Relaxed structures from a DFT study of these cases:
- a 2-atom Pt cluster on 4H-SiC(0001), with one H on each top Si atom
- a single Pt adatom on 4H-SiC(0001), with one H on each top Si atom
- a 3-atom Pt cluster on 4H-SiC(0001), with one H on each top Si atom

They can include metastable forms and reference structures, such as a clean host or a free molecule. Learned potentials proposed many of the starting structures, and made any amorphous part.

A slab (C48H24PtSi48), relaxed in r2SCAN+rVV10 with the first 36 atoms held:
121
Lattice="10.6518 0 0 -5.3259 9.2248 0 0 0 29.3" pbc="T T F"
H 0 0 2
H 5.326 0 2
H 2.663 1.537 2
H 7.989 1.537 2
H 0 3.075 2
H 5.326 3.075 2
H -2.663 4.612 2
H 2.663 4.612 2
H 0 6.15 2
H 5.326 6.15 2
H -2.663 7.687 2
H 2.663 7.687 2
C 0 0 3.098
C 5.326 0 3.098
C 2.663 1.537 3.098
C 7.989 1.537 3.098
C 0 3.075 3.098
C 5.326 3.075 3.098
C -2.663 4.612 3.098
C 2.663 4.612 3.098
C 0 6.15 3.098
C 5.326 6.15 3.098
C -2.663 7.687 3.098
C 2.663 7.687 3.098
Si 3.551 0 3.729
Si 8.876 0 3.729
Si 0.888 1.537 3.729
Si 6.214 1.537 3.729
Si -1.775 3.075 3.729
Si 3.551 3.075 3.729
Si 0.888 4.612 3.729
Si 6.214 4.612 3.729
Si -1.775 6.15 3.729
Si 3.551 6.15 3.729
Si -4.438 7.687 3.729
Si 0.888 7.687 3.729
C 3.552 0.002 5.621
C 0.888 1.537 5.615
C 6.211 1.537 5.616
C -1.775 3.074 5.616
C 3.549 3.076 5.618
C 0.889 4.614 5.616
C 6.213 4.61 5.617
C -1.774 6.148 5.616
C 3.548 6.15 5.621
C -4.435 7.682 5.612
C 0.887 7.688 5.62
C 3.55 9.223 5.615
Si 2.662 1.539 6.248
Si 7.984 1.535 6.241
Si 0.002 3.077 6.239
Si 5.324 3.073 6.246
Si -2.663 4.611 6.244
Si 0 6.149 6.248
Si 5.325 6.147 6.244
Si -2.661 7.685 6.243
Si 5.329 9.216 6.233
Si 5.327 0 6.253
Si 2.661 4.611 6.251
Si 2.66 7.689 6.251
C 5.33 0 8.143
C 2.66 1.541 8.135
C 7.986 1.537 8.121
C 0 3.078 8.119
C 5.322 3.072 8.129
C 2.658 4.609 8.14
C 7.988 4.611 8.127
C 0 6.147 8.135
C 5.323 6.145 8.126
C -2.659 7.684 8.124
C 2.658 7.691 8.14
C 5.332 9.21 8.106
Si 9.77 1.524 8.711
Si 7.106 0.009 8.788
Si 4.436 1.536 8.771
Si 1.765 3.073 8.776
Si 7.098 3.074 8.761
Si -0.893 4.61 8.764
Si 4.436 4.608 8.768
Si 7.099 6.149 8.758
Si 1.774 6.15 8.774
Si -0.886 7.685 8.77
Si 4.437 7.682 8.76
Si -3.548 9.219 8.754
C -0.863 1.506 10.566
C 7.095 3.08 10.649
C 7.098 6.153 10.641
C -3.542 9.218 10.64
C 7.115 0.025 10.709
C 4.433 1.538 10.664
C 1.752 3.073 10.697
C -0.898 4.606 10.667
C 4.432 4.608 10.659
C 1.774 6.154 10.666
C -0.882 7.685 10.663
C 4.437 7.681 10.651
Si -0.054 3.04 11.232
Si -5.317 9.215 11.245
Si 5.325 0.005 11.293
Si 2.659 1.526 11.28
Si 8.047 1.58 11.284
Si 5.326 3.074 11.278
Si 2.66 4.618 11.287
Si 7.972 4.617 11.284
Si 0.001 6.146 11.28
Si 5.327 6.149 11.268
Si -2.663 7.683 11.266
Si 2.67 7.692 11.294
H 0.024 0.016 12.735
H 5.294 -0.001 12.783
H 2.657 1.505 12.77
H -0.154 2.938 12.811
H 5.324 3.08 12.768
H 2.668 4.626 12.777
H 7.946 4.683 12.772
H -0.001 6.138 12.771
H 5.334 6.151 12.758
H -2.675 7.684 12.756
H 2.684 7.657 12.782
Pt 8.854 2.11 13.303
H 7.536 1.557 13.905

A slab (C48H24PtSi48), relaxed in r2SCAN+rVV10 with the first 36 atoms held:
121
Lattice="10.6518 0 0 -5.3259 9.2248 0 0 0 29.3" pbc="T T F"
H 0 0 2
H 5.326 0 2
H 2.663 1.537 2
H 7.989 1.537 2
H 0 3.075 2
H 5.326 3.075 2
H -2.663 4.612 2
H 2.663 4.612 2
H 0 6.15 2
H 5.326 6.15 2
H -2.663 7.687 2
H 2.663 7.687 2
C 0 0 3.098
C 5.326 0 3.098
C 2.663 1.537 3.098
C 7.989 1.537 3.098
C 0 3.075 3.098
C 5.326 3.075 3.098
C -2.663 4.612 3.098
C 2.663 4.612 3.098
C 0 6.15 3.098
C 5.326 6.15 3.098
C -2.663 7.687 3.098
C 2.663 7.687 3.098
Si 3.551 0 3.729
Si 8.876 0 3.729
Si 0.888 1.537 3.729
Si 6.214 1.537 3.729
Si -1.775 3.075 3.729
Si 3.551 3.075 3.729
Si 0.888 4.612 3.729
Si 6.214 4.612 3.729
Si -1.775 6.15 3.729
Si 3.551 6.15 3.729
Si -4.438 7.687 3.729
Si 0.888 7.687 3.729
C 3.548 -0.001 5.62
C 8.878 0 5.617
C 0.889 1.535 5.616
C 6.213 1.539 5.616
C -1.775 3.075 5.616
C 3.55 3.073 5.62
C 0.889 4.612 5.615
C 6.211 4.611 5.615
C -1.776 6.15 5.615
C 3.551 6.147 5.621
C 0.89 7.692 5.611
C 6.213 7.684 5.618
Si 5.325 0.001 6.243
Si 7.988 1.537 6.244
Si 0.003 3.071 6.24
Si 5.325 3.073 6.248
Si 7.984 4.611 6.239
Si 0.004 6.155 6.233
Si -2.666 7.684 6.248
Si 2.664 7.686 6.244
Si 5.326 9.222 6.245
Si 2.661 1.537 6.252
Si 2.661 4.607 6.251
Si 5.327 6.147 6.25
C 5.324 0.003 8.124
C 2.658 1.538 8.142
C 7.988 1.535 8.127
C -0.001 3.07 8.12
C 5.326 3.073 8.134
C 2.659 4.604 8.139
C 7.983 4.609 8.119
C 5.328 6.145 8.139
C 0.007 6.16 8.105
C -2.667 7.681 8.134
C 2.665 7.685 8.126
C -5.325 9.221 8.128
Si -0.883 4.622 8.711
Si 4.435 1.537 8.77
Si 9.763 1.532 8.761
Si 1.762 3.072 8.787
Si 7.102 3.069 8.764
Si 4.435 4.608 8.773
Si 1.776 6.148 8.759
Si 7.104 6.139 8.776
Si -0.888 7.689 8.753
Si 4.439 7.684 8.767
Si -3.553 9.22 8.771
Si 1.773 9.22 8.759
C 9.761 1.528 10.649
C -0.875 4.647 10.565
C -0.888 7.696 10.639
C 1.772 9.218 10.642
C 4.435 1.541 10.663
C 1.744 3.073 10.708
C 7.11 3.067 10.669
C 4.433 4.607 10.664
C -3.539 6.128 10.696
C 1.779 6.15 10.65
C 4.443 7.682 10.659
C -3.551 9.218 10.663
Si -2.605 4.582 11.233
Si 0.002 6.161 11.245
Si -0.001 -0.001 11.278
Si 5.328 0 11.265
Si 2.657 1.533 11.292
Si 7.993 1.519 11.286
Si -0.066 3.103 11.283
Si 5.327 3.076 11.28
Si 2.654 4.615 11.293
Si 5.322 6.142 11.285
Si -2.652 7.688 11.279
Si 2.662 7.688 11.268
H -0.027 6.164 12.735
H 2.677 1.51 12.781
H 7.95 1.463 12.773
H 5.331 3.078 12.771
H -2.472 4.549 12.813
H 2.678 4.643 12.781
H 5.309 6.145 12.776
H -2.634 7.697 12.769
H 2.657 7.692 12.758
H 0.006 9.214 12.756
H 5.321 9.218 12.767
Pt -0.93 3.538 13.301
H 0.205 2.67 13.901

A slab (C48H24PtSi48), relaxed in PBEsol with the first 36 atoms held:
121
Lattice="10.6518 0 0 -5.3259 9.2248 0 0 0 29.3" pbc="T T F"
H 0 0 2
H 5.326 0 2
H 2.663 1.537 2
H 7.989 1.537 2
H 0 3.075 2
H 5.326 3.075 2
H -2.663 4.612 2
H 2.663 4.612 2
H 0 6.15 2
H 5.326 6.15 2
H -2.663 7.687 2
H 2.663 7.687 2
C 0 0 3.098
C 5.326 0 3.098
C 2.663 1.537 3.098
C 7.989 1.537 3.098
C 0 3.075 3.098
C 5.326 3.075 3.098
C -2.663 4.612 3.098
C 2.663 4.612 3.098
C 0 6.15 3.098
C 5.326 6.15 3.098
C -2.663 7.687 3.098
C 2.663 7.687 3.098
Si 3.551 0 3.729
Si 8.876 0 3.729
Si 0.888 1.537 3.729
Si 6.214 1.537 3.729
Si -1.775 3.075 3.729
Si 3.551 3.075 3.729
Si 0.888 4.612 3.729
Si 6.214 4.612 3.729
Si -1.775 6.15 3.729
Si 3.551 6.15 3.729
Si -4.438 7.687 3.729
Si 0.888 7.687 3.729
C 3.548 0 5.622
C 8.878 0 5.617
C 0.89 1.535 5.616
C 6.214 1.539 5.617
C -1.775 3.075 5.616
C 3.55 3.073 5.621
C 0.889 4.612 5.615
C 6.21 4.612 5.616
C 3.551 6.147 5.622
C -1.775 6.15 5.616
C 0.891 7.694 5.611
C 6.213 7.685 5.618
Si 5.326 0.003 6.246
Si 7.989 1.538 6.246
Si 0.004 3.071 6.241
Si 7.984 4.612 6.24
Si 0.005 6.157 6.233
Si 2.665 7.688 6.247
Si -5.324 9.223 6.247
Si 2.661 1.539 6.256
Si 5.326 3.075 6.251
Si 2.662 4.608 6.254
Si 5.327 6.148 6.254
Si -2.665 7.684 6.251
C 5.325 0.005 8.129
C 2.658 1.541 8.148
C 7.988 1.536 8.13
C 0.001 3.071 8.121
C 5.327 3.075 8.138
C 2.659 4.605 8.145
C 7.983 4.61 8.121
C 5.33 6.146 8.145
C 0.009 6.165 8.105
C -2.666 7.681 8.14
C 2.667 7.687 8.13
C -5.323 9.222 8.131
Si -0.882 4.626 8.704
Si 4.437 1.539 8.775
Si 9.763 1.534 8.761
Si 1.761 3.074 8.795
Si 7.103 3.071 8.769
Si 4.436 4.61 8.778
Si -3.545 6.14 8.785
Si 1.778 6.152 8.764
Si -0.886 7.691 8.759
Si 4.441 7.687 8.772
Si -3.551 9.222 8.776
Si 1.775 9.223 8.765
C 9.763 1.527 10.649
C -0.87 4.653 10.557
C -0.886 7.697 10.648
C 1.774 9.222 10.649
C 4.435 1.543 10.669
C 1.739 3.074 10.721
C 7.108 3.067 10.673
C 4.432 4.608 10.671
C -3.535 6.124 10.707
C 1.781 6.152 10.657
C 4.445 7.684 10.664
C -3.549 9.217 10.668
Si -2.596 4.572 11.246
Si 0.001 0 11.282
Si 5.33 0.002 11.274
Si 2.657 1.532 11.3
Si 7.997 1.525 11.298
Si -0.078 3.106 11.274
Si 5.327 3.076 11.287
Si 2.655 4.617 11.3
Si 5.323 6.142 11.293
Si 0.004 6.159 11.252
Si -2.651 7.686 11.287
Si 2.664 7.691 11.274
H 10.646 0.002 12.785
H 2.679 1.504 12.802
H 7.964 1.471 12.802
H 5.332 3.079 12.791
H 2.675 4.647 12.802
H -0.032 6.132 12.756
H 5.304 6.147 12.796
H -2.632 7.702 12.79
H 2.659 7.694 12.778
H 0.007 9.217 12.777
H -2.513 4.608 12.868
Pt -1.073 3.546 13.25
H 0.058 2.615 13.814

A slab (C48H24PtSi48), relaxed in rev-vdW-DF2 with the first 36 atoms held:
121
Lattice="10.6518 0 0 -5.3259 9.2248 0 0 0 29.3" pbc="T T F"
H 0 0 2
H 5.326 0 2
H 2.663 1.537 2
H 7.989 1.537 2
H 0 3.075 2
H 5.326 3.075 2
H -2.663 4.612 2
H 2.663 4.612 2
H 0 6.15 2
H 5.326 6.15 2
H -2.663 7.687 2
H 2.663 7.687 2
C 0 0 3.098
C 5.326 0 3.098
C 2.663 1.537 3.098
C 7.989 1.537 3.098
C 0 3.075 3.098
C 5.326 3.075 3.098
C -2.663 4.612 3.098
C 2.663 4.612 3.098
C 0 6.15 3.098
C 5.326 6.15 3.098
C -2.663 7.687 3.098
C 2.663 7.687 3.098
Si 3.551 0 3.729
Si 8.876 0 3.729
Si 0.888 1.537 3.729
Si 6.214 1.537 3.729
Si -1.775 3.075 3.729
Si 3.551 3.075 3.729
Si 0.888 4.612 3.729
Si 6.214 4.612 3.729
Si -1.775 6.15 3.729
Si 3.551 6.15 3.729
Si -4.438 7.687 3.729
Si 0.888 7.687 3.729
C 3.548 0 5.628
C 8.878 0 5.624
C 0.889 1.535 5.623
C 6.214 1.539 5.624
C -1.775 3.075 5.623
C 3.551 3.073 5.627
C 0.889 4.612 5.623
C 6.211 4.612 5.623
C 3.551 6.147 5.628
C -1.775 6.15 5.623
C 0.89 7.692 5.619
C 6.213 7.685 5.625
Si 0.005 6.156 6.247
Si 5.325 0.002 6.258
Si 2.661 1.538 6.267
Si 7.989 1.538 6.258
Si 0.003 3.072 6.255
Si 5.326 3.075 6.263
Si 2.662 4.609 6.265
Si 7.985 4.612 6.253
Si 5.327 6.148 6.265
Si -2.665 7.685 6.262
Si 2.665 7.687 6.259
Si -5.325 9.223 6.26
C 5.324 0.005 8.145
C 7.988 1.536 8.148
C 0.001 3.072 8.142
C 7.984 4.611 8.14
C 0.008 6.162 8.127
C 2.667 7.687 8.147
C -5.324 9.223 8.15
C 2.659 1.54 8.164
C 5.327 3.075 8.156
C 2.66 4.606 8.161
C 5.329 6.147 8.161
C -2.666 7.683 8.156
Si -0.882 4.625 8.737
Si 4.437 1.539 8.797
Si 9.763 1.535 8.787
Si 1.763 3.074 8.815
Si 7.104 3.071 8.792
Si 4.436 4.61 8.8
Si -3.546 6.142 8.803
Si 1.778 6.151 8.787
Si -0.887 7.692 8.781
Si 4.44 7.687 8.794
Si -3.551 9.223 8.798
Si 1.774 9.222 8.785
C -0.874 4.649 10.599
C 4.436 1.543 10.697
C 9.762 1.529 10.684
C 1.745 3.074 10.744
C 7.11 3.068 10.703
C 4.434 4.609 10.698
C -3.539 6.13 10.73
C 1.78 6.151 10.685
C -0.888 7.697 10.674
C 4.444 7.684 10.693
C -3.55 9.219 10.698
C 1.772 9.219 10.674
Si 0 0 11.32
Si 5.329 0.001 11.307
Si 2.658 1.533 11.335
Si 7.992 1.52 11.327
Si -0.067 3.104 11.319
Si 5.327 3.077 11.322
Si -2.605 4.582 11.276
Si 2.656 4.616 11.335
Si 5.322 6.144 11.328
Si 0.003 6.162 11.287
Si -2.652 7.688 11.321
Si 2.663 7.689 11.309
H 2.679 1.51 12.834
H 7.945 1.459 12.823
H 5.333 3.08 12.823
H 2.679 4.645 12.833
H 5.309 6.146 12.828
H -0.025 6.165 12.786
H -2.633 7.698 12.821
H 2.657 7.694 12.809
H 0.007 9.215 12.807
H 5.322 9.218 12.819
H -2.479 4.558 12.867
Pt -0.936 3.534 13.357
H 0.216 2.659 13.954

A slab (C48H24Pt2Si48), relaxed in r2SCAN+rVV10 with the first 36 atoms held:
122
Lattice="10.6518 0 0 -5.3259 9.2248 0 0 0 29.3" pbc="T T F"
H 0 0 2
H 5.326 0 2
H 2.663 1.537 2
H 7.989 1.537 2
H 0 3.075 2
H 5.326 3.075 2
H -2.663 4.612 2
H 2.663 4.612 2
H 0 6.15 2
H 5.326 6.15 2
H -2.663 7.687 2
H 2.663 7.687 2
C 0 0 3.098
C 5.326 0 3.098
C 2.663 1.537 3.098
C 7.989 1.537 3.098
C 0 3.075 3.098
C 5.326 3.075 3.098
C -2.663 4.612 3.098
C 2.663 4.612 3.098
C 0 6.15 3.098
C 5.326 6.15 3.098
C -2.663 7.687 3.098
C 2.663 7.687 3.098
Si 3.551 0 3.729
Si 8.876 0 3.729
Si 0.888 1.537 3.729
Si 6.214 1.537 3.729
Si -1.775 3.075 3.729
Si 3.551 3.075 3.729
Si 0.888 4.612 3.729
Si 6.214 4.612 3.729
Si -1.775 6.15 3.729
Si 3.551 6.15 3.729
Si -4.438 7.687 3.729
Si 0.888 7.687 3.729
C 8.877 0.001 5.616
C 0.892 1.541 5.614
C 6.214 1.534 5.618
C 3.552 3.074 5.616
C 8.874 3.073 5.621
C 0.884 4.613 5.612
C 6.214 4.609 5.615
C -1.777 6.148 5.62
C 3.55 6.15 5.614
C -4.436 7.688 5.613
C 0.885 7.688 5.618
C -1.773 9.221 5.623
Si 0.004 0.005 6.235
Si 2.668 1.536 6.249
Si -0.001 3.075 6.243
Si 5.327 3.069 6.245
Si 2.657 4.611 6.235
Si -0.003 6.149 6.246
Si 5.33 6.148 6.234
Si 2.659 7.688 6.239
Si 5.327 -0.001 6.257
Si 7.986 1.534 6.252
Si 7.986 4.611 6.253
Si -2.664 7.683 6.252
C 0.008 0.009 8.111
C 2.672 1.534 8.134
C 7.984 1.53 8.142
C -0.003 3.075 8.123
C 5.328 3.07 8.126
C 2.652 4.608 8.11
C 7.984 4.61 8.143
C 5.328 6.147 8.111
C -0.003 6.15 8.13
C -2.667 7.679 8.141
C 2.66 7.685 8.121
C 5.329 -0.001 8.153
Si 4.428 4.608 8.725
Si 4.446 7.694 8.713
Si -0.889 1.538 8.759
Si 4.445 1.544 8.793
Si 1.772 3.067 8.756
Si 7.097 3.07 8.781
Si -0.889 4.611 8.767
Si 1.773 6.145 8.753
Si 7.09 6.143 8.783
Si -0.892 7.684 8.776
Si -3.547 9.224 8.765
Si 1.78 9.214 8.786
C -0.887 1.541 10.647
C 1.77 3.063 10.639
C 4.41 4.612 10.586
C 4.456 7.712 10.577
C 1.781 0 10.656
C 4.455 1.552 10.703
C 7.102 3.067 10.676
C -0.886 4.616 10.654
C 1.776 6.145 10.65
C 7.074 6.139 10.708
C -0.895 7.685 10.667
C 1.79 9.199 10.716
Si 0.006 0.007 11.247
Si 5.263 6.143 11.236
Si 2.719 7.645 11.222
Si 2.665 1.541 11.287
Si 8.001 1.54 11.296
Si 0.003 3.076 11.265
Si 5.325 3.131 11.33
Si 2.657 4.594 11.255
Si 7.993 4.601 11.305
Si -0.001 6.15 11.273
Si -2.673 7.688 11.294
Si -0.005 9.219 11.307
H 2.583 4.572 12.745
H 5.296 9.201 12.739
H 2.622 1.535 12.775
H 8.039 1.545 12.784
H 0.007 3.071 12.755
H -2.584 4.596 12.79
H 0.017 6.148 12.765
H 2.913 7.516 12.812
H -2.657 7.711 12.783
H -0.019 9.182 12.795
Pt 4.391 6.429 13.308
Pt 5.239 3.831 13.45
H 5.497 2.301 13.625
H 5.672 5.642 13.891

A slab (C48H24Pt2Si48), relaxed in r2SCAN+rVV10 with the first 36 atoms held:
122
Lattice="10.6518 0 0 -5.3259 9.2248 0 0 0 29.3" pbc="T T F"
H 0 0 2
H 5.326 0 2
H 2.663 1.537 2
H 7.989 1.537 2
H 0 3.075 2
H 5.326 3.075 2
H -2.663 4.612 2
H 2.663 4.612 2
H 0 6.15 2
H 5.326 6.15 2
H -2.663 7.687 2
H 2.663 7.687 2
C 0 0 3.098
C 5.326 0 3.098
C 2.663 1.537 3.098
C 7.989 1.537 3.098
C 0 3.075 3.098
C 5.326 3.075 3.098
C -2.663 4.612 3.098
C 2.663 4.612 3.098
C 0 6.15 3.098
C 5.326 6.15 3.098
C -2.663 7.687 3.098
C 2.663 7.687 3.098
Si 3.551 0 3.729
Si 8.876 0 3.729
Si 0.888 1.537 3.729
Si 6.214 1.537 3.729
Si -1.775 3.075 3.729
Si 3.551 3.075 3.729
Si 0.888 4.612 3.729
Si 6.214 4.612 3.729
Si -1.775 6.15 3.729
Si 3.551 6.15 3.729
Si -4.438 7.687 3.729
Si 0.888 7.687 3.729
C 3.55 0 5.616
C 8.875 0.001 5.617
C 0.888 1.536 5.618
C 6.216 1.54 5.615
C -1.775 3.075 5.621
C 3.552 3.074 5.618
C 0.891 4.607 5.613
C 6.213 4.612 5.619
C -1.776 6.148 5.614
C 3.551 6.149 5.62
C 0.888 7.687 5.614
C 6.21 7.686 5.615
Si 5.328 0.004 6.237
Si 10.649 -0.001 6.246
Si 2.662 1.537 6.248
Si 7.989 1.537 6.25
Si 0.001 3.072 6.249
Si 5.325 3.074 6.249
Si 2.664 4.609 6.248
Si 7.986 4.613 6.248
Si 0.003 6.142 6.231
Si -2.668 7.685 6.236
Si 2.662 7.688 6.245
Si 5.327 6.148 6.25
C 5.327 0.006 8.117
C 2.661 1.537 8.133
C 7.988 1.536 8.137
C 0.001 3.07 8.133
C 5.324 3.072 8.135
C 2.665 4.607 8.132
C 7.985 4.614 8.136
C 0.004 6.137 8.104
C 5.328 6.148 8.139
C -2.668 7.685 8.114
C 2.66 7.688 8.13
C 5.322 9.223 8.128
Si -0.883 7.678 8.7
Si 4.431 1.537 8.771
Si 9.765 1.534 8.774
Si 1.776 3.071 8.779
Si 7.099 3.074 8.771
Si -0.889 4.607 8.758
Si 4.439 4.609 8.774
Si 1.775 6.146 8.753
Si -3.548 6.155 8.777
Si 4.436 7.685 8.767
Si -3.554 9.223 8.758
Si 1.77 9.223 8.766
C -0.891 4.61 10.647
C 1.775 6.149 10.641
C -0.867 7.668 10.557
C -3.558 9.221 10.644
C 7.089 -0.001 10.679
C 4.429 1.533 10.675
C 9.764 1.534 10.668
C 1.776 3.078 10.674
C 7.101 3.078 10.66
C 4.442 4.61 10.667
C -3.54 6.168 10.697
C 4.431 7.685 10.654
Si -0.001 6.147 11.227
Si -2.617 7.72 11.241
Si -0.033 9.198 11.212
Si 2.643 1.536 11.348
Si 7.989 1.544 11.283
Si 0 3.078 11.288
Si 5.328 3.071 11.292
Si -2.657 4.612 11.285
Si 2.662 4.618 11.279
Si 5.321 6.156 11.287
Si 2.66 7.679 11.272
Si 5.326 9.217 11.285
H -0.04 6.218 12.731
H 7.981 1.544 12.773
H -0.045 3.116 12.773
H 5.355 3.075 12.779
H -2.644 4.589 12.774
H 2.653 4.69 12.763
H 5.304 6.16 12.777
H 2.655 7.666 12.762
H -0.105 9.051 12.778
H 5.305 9.183 12.772
Pt -1.72 8.091 13.304
Pt 2.565 1.255 13.535
H 2.276 2.763 13.757
H -2.993 7.494 13.937

A slab (C48H24Pt2Si48), relaxed in r2SCAN+rVV10 with the first 36 atoms held:
122
Lattice="10.6518 0 0 -5.3259 9.2248 0 0 0 29.3" pbc="T T F"
H 0 0 2
H 5.326 0 2
H 2.663 1.537 2
H 7.989 1.537 2
H 0 3.075 2
H 5.326 3.075 2
H -2.663 4.612 2
H 2.663 4.612 2
H 0 6.15 2
H 5.326 6.15 2
H -2.663 7.687 2
H 2.663 7.687 2
C 0 0 3.098
C 5.326 0 3.098
C 2.663 1.537 3.098
C 7.989 1.537 3.098
C 0 3.075 3.098
C 5.326 3.075 3.098
C -2.663 4.612 3.098
C 2.663 4.612 3.098
C 0 6.15 3.098
C 5.326 6.15 3.098
C -2.663 7.687 3.098
C 2.663 7.687 3.098
Si 3.551 0 3.729
Si 8.876 0 3.729
Si 0.888 1.537 3.729
Si 6.214 1.537 3.729
Si -1.775 3.075 3.729
Si 3.551 3.075 3.729
Si 0.888 4.612 3.729
Si 6.214 4.612 3.729
Si -1.775 6.15 3.729
Si 3.551 6.15 3.729
Si -4.438 7.687 3.729
Si 0.888 7.687 3.729
C 3.551 -0.001 5.617
C 8.875 -0.001 5.622
C 0.886 1.539 5.615
C 6.215 1.534 5.613
C 3.551 3.075 5.615
C 8.874 3.075 5.618
C 0.886 4.612 5.614
C 6.215 4.613 5.615
C -1.773 6.149 5.623
C 3.552 6.151 5.615
C -4.435 7.692 5.613
C 0.889 7.685 5.618
Si 0 0.001 6.247
Si 2.662 1.536 6.242
Si 7.987 1.538 6.25
Si -0.003 3.076 6.244
Si 5.33 3.071 6.236
Si 2.659 4.614 6.239
Si 5.331 6.157 6.238
Si -2.662 7.687 6.25
Si 0.001 9.222 6.244
Si 7.988 4.612 6.253
Si 0.004 6.148 6.253
Si 2.662 7.684 6.252
C 0.001 0.003 8.129
C 2.66 1.536 8.124
C 7.985 1.539 8.136
C -0.005 3.077 8.125
C 5.329 3.069 8.114
C 2.66 4.612 8.118
C 7.985 4.612 8.142
C 0.007 6.147 8.144
C 5.332 6.162 8.113
C -2.661 7.687 8.135
C 2.662 7.681 8.141
C 0.001 9.222 8.126
Si 4.436 1.532 8.748
Si 1.771 3.075 8.749
Si 4.447 4.62 8.708
Si -0.89 1.539 8.764
Si 7.096 3.075 8.776
Si -0.89 4.612 8.773
Si 1.784 6.14 8.79
Si -3.554 6.154 8.779
Si -0.884 7.685 8.769
Si 4.44 7.691 8.77
Si -3.552 9.223 8.767
Si 1.775 9.222 8.77
C 4.43 1.531 10.641
C 1.766 3.071 10.638
C 4.462 4.626 10.561
C 9.757 1.544 10.65
C 7.082 3.075 10.698
C -0.894 4.612 10.663
C 1.797 6.123 10.722
C -3.555 6.157 10.677
C -0.877 7.684 10.658
C 4.44 7.697 10.656
C -3.552 9.223 10.662
C 1.774 9.22 10.656
Si 5.278 3.091 11.209
Si 10.647 0.007 11.279
Si 2.655 1.539 11.257
Si 7.987 1.528 11.283
Si -0.006 3.076 11.27
Si -2.669 4.624 11.302
Si 2.726 4.567 11.254
Si -0.001 6.142 11.295
Si 5.313 6.152 11.313
Si -2.655 7.689 11.284
Si 2.678 7.691 11.306
Si 0.003 9.223 11.268
H 5.319 0.022 12.76
H -0.014 0.055 12.764
H 7.999 1.514 12.773
H 2.668 1.566 12.767
H 0.004 3.064 12.76
H 5.134 3.082 12.786
H -2.635 4.619 12.789
H -0.035 6.149 12.784
H -2.607 7.713 12.77
H 2.656 7.758 12.791
Pt 3.463 3.835 13.296
Pt 4.956 5.967 13.48
H 6.019 7.09 13.677
H 2.192 4.47 13.912

A slab (C48H24Pt2Si48), relaxed in r2SCAN+rVV10 with the first 36 atoms held:
122
Lattice="10.6518 0 0 -5.3259 9.2248 0 0 0 29.3" pbc="T T F"
H 0 0 2
H 5.326 0 2
H 2.663 1.537 2
H 7.989 1.537 2
H 0 3.075 2
H 5.326 3.075 2
H -2.663 4.612 2
H 2.663 4.612 2
H 0 6.15 2
H 5.326 6.15 2
H -2.663 7.687 2
H 2.663 7.687 2
C 0 0 3.098
C 5.326 0 3.098
C 2.663 1.537 3.098
C 7.989 1.537 3.098
C 0 3.075 3.098
C 5.326 3.075 3.098
C -2.663 4.612 3.098
C 2.663 4.612 3.098
C 0 6.15 3.098
C 5.326 6.15 3.098
C -2.663 7.687 3.098
C 2.663 7.687 3.098
Si 3.551 0 3.729
Si 8.876 0 3.729
Si 0.888 1.537 3.729
Si 6.214 1.537 3.729
Si -1.775 3.075 3.729
Si 3.551 3.075 3.729
Si 0.888 4.612 3.729
Si 6.214 4.612 3.729
Si -1.775 6.15 3.729
Si 3.551 6.15 3.729
Si -4.438 7.687 3.729
Si 0.888 7.687 3.729
C 3.549 0.001 5.622
C 8.877 0.001 5.617
C 0.888 1.54 5.618
C 6.217 1.533 5.613
C -1.774 3.076 5.623
C 3.552 3.074 5.615
C 0.886 4.612 5.615
C 6.215 4.611 5.615
C -1.778 6.149 5.618
C 3.551 6.15 5.616
C -4.437 7.69 5.613
C 0.886 7.686 5.615
Si 0.001 0.002 6.244
Si 7.99 1.538 6.249
Si 5.33 3.068 6.238
Si 2.659 4.61 6.238
Si -0.003 6.149 6.244
Si 5.33 6.153 6.236
Si -2.665 7.686 6.249
Si 2.662 7.688 6.242
Si 0.001 9.223 6.247
Si 2.662 1.541 6.252
Si 0.004 3.076 6.253
Si 7.987 4.613 6.252
C 0.001 0.003 8.126
C 2.661 1.543 8.141
C 7.991 1.538 8.135
C 0.007 3.078 8.144
C 5.332 3.063 8.113
C 2.66 4.612 8.118
C 7.985 4.612 8.142
C -0.004 6.147 8.125
C 5.329 6.156 8.114
C -2.667 7.685 8.136
C 2.66 7.689 8.124
C 0 9.222 8.129
Si 4.446 4.604 8.708
Si 1.772 6.15 8.749
Si 4.436 7.692 8.748
Si 1.775 0.002 8.769
Si 7.1 0.002 8.767
Si -0.884 1.54 8.769
Si 4.44 1.534 8.769
Si 1.784 3.084 8.79
Si 7.098 3.071 8.779
Si -0.89 4.612 8.773
Si 7.096 6.149 8.775
Si -0.889 7.685 8.764
C 4.462 4.598 10.561
C 1.766 6.153 10.638
C -0.894 7.681 10.65
C 4.43 7.693 10.64
C 1.774 0.004 10.655
C 7.101 0.002 10.662
C -0.877 1.541 10.658
C 4.44 1.526 10.656
C 1.797 3.1 10.721
C 7.098 3.067 10.677
C -0.893 4.612 10.663
C 7.083 6.149 10.697
Si 5.28 6.134 11.207
Si 0.003 0.001 11.268
Si 2.678 1.532 11.306
Si 7.998 1.536 11.286
Si 0 3.082 11.295
Si 5.313 3.072 11.312
Si 7.984 4.601 11.302
Si 2.726 4.657 11.254
Si -0.006 6.148 11.27
Si -2.664 7.696 11.282
Si 2.655 7.686 11.257
Si -0.005 9.217 11.28
H 2.654 1.465 12.791
H 8.047 1.51 12.771
H -0.034 3.076 12.784
H -2.633 4.605 12.789
H 5.134 6.142 12.783
H 0.004 6.159 12.76
H -2.653 7.71 12.772
H 2.67 7.657 12.766
H -0.014 9.167 12.765
H 5.32 9.202 12.76
Pt 3.457 5.384 13.299
Pt 4.951 3.253 13.48
H 6.014 2.131 13.679
H 2.186 4.749 13.915
